Relaxed structures: Si0.75Ge0.25/Si0.375Ge0.625 on Si0.25Ge0.75(001)

Each layer is strained to the substrate's lattice, and an alloy is one quasirandom cell.

A superlattice of the two layers (Ge39Si57), relaxed in r2SCAN:
96
Lattice="7.9139 0 0 0 7.9139 0 0 0 32.7812" pbc="T T T"
Si 3.93 3.986 0.626
Si 0.001 0.001 0.695
Si 0.023 3.955 0.651
Si 3.953 7.883 0.659
Si 5.92 0.006 1.994
Ge 5.926 3.949 1.976
Si 1.985 3.96 1.992
Si 1.991 7.91 2.005
Si 2.013 1.979 3.318
Si 5.898 1.959 3.33
Si 1.982 5.935 3.345
Ge 5.93 5.956 3.389
Ge -0.001 1.969 4.654
Si 3.954 1.997 4.687
Si 0.035 5.941 4.702
Si 3.92 5.917 4.723
Si 3.931 3.949 6.046
Ge 3.952 0.009 6.074
Ge 0.027 3.971 6.063
Ge 0.004 7.897 6.095
Si 1.983 0.027 7.449
Si 2.008 3.93 7.425
Ge 5.905 3.961 7.442
Si 5.93 7.912 7.467
Si 1.984 1.979 8.777
Si 5.932 1.959 8.805
Ge 1.988 5.936 8.784
Si 5.928 5.957 8.812
Si 0.012 1.979 10.115
Si 3.946 1.973 10.124
Si 7.898 5.938 10.144
Si 3.976 5.943 10.154
Si 0.026 3.95 11.449
Si 3.932 3.953 11.448
Si 0.006 0.01 11.465
Si 3.952 0.007 11.472
Si 5.936 0.032 12.784
Ge 5.934 3.925 12.788
Si 1.981 3.961 12.809
Si 1.98 7.912 12.806
Si 2.001 1.973 14.128
Si 5.916 1.951 14.16
Si 1.979 5.942 14.153
Ge 5.938 5.965 14.156
Ge 0.011 1.968 15.505
Si 3.949 1.969 15.489
Si 0.021 5.945 15.509
Si 3.938 5.946 15.504
Si 3.971 0.001 16.839
Si 0.004 3.987 16.833
Si 3.955 3.957 16.801
Si 7.903 7.884 16.87
Si 5.93 0.012 18.191
Ge 5.929 3.943 18.185
Ge 1.988 3.99 18.192
Ge 1.988 7.882 18.221
Si 5.937 1.954 19.548
Ge 1.977 1.989 19.594
Si 2.01 5.926 19.619
Ge 5.906 5.961 19.594
Ge 3.996 1.981 20.959
Ge 7.875 1.981 20.97
Ge 0.025 5.932 20.981
Si 3.936 5.932 20.979
Ge 0.004 0.004 22.398
Ge 3.985 3.978 22.38
Ge 7.886 3.952 22.418
Ge 3.951 7.892 22.359
Ge 1.992 0.03 23.816
Ge 1.992 3.929 23.815
Si 5.922 3.963 23.791
Ge 5.921 7.905 23.791
Si 2.01 1.977 25.216
Ge 5.904 2.007 25.184
Ge 2.005 5.939 25.223
Ge 5.905 5.905 25.19
Ge 0.022 1.981 26.584
Si 3.937 1.981 26.582
Si 3.97 5.933 26.605
Ge 7.897 5.934 26.608
Si 3.987 0.005 27.917
Si 3.953 3.953 27.912
Si 7.884 0.002 27.965
Si 0.003 3.956 27.96
Si 5.924 0.028 29.3
Ge 5.924 3.926 29.302
Ge 1.99 3.988 29.309
Ge 1.99 7.881 29.282
Ge 1.983 1.966 30.681
Si 5.929 1.951 30.679
Si 2.006 5.946 30.706
Ge 5.906 5.963 30.686
Ge 3.978 1.967 32.082
Ge 7.891 1.965 32.077
Ge 0.025 5.948 32.08
Si 3.932 5.945 32.072
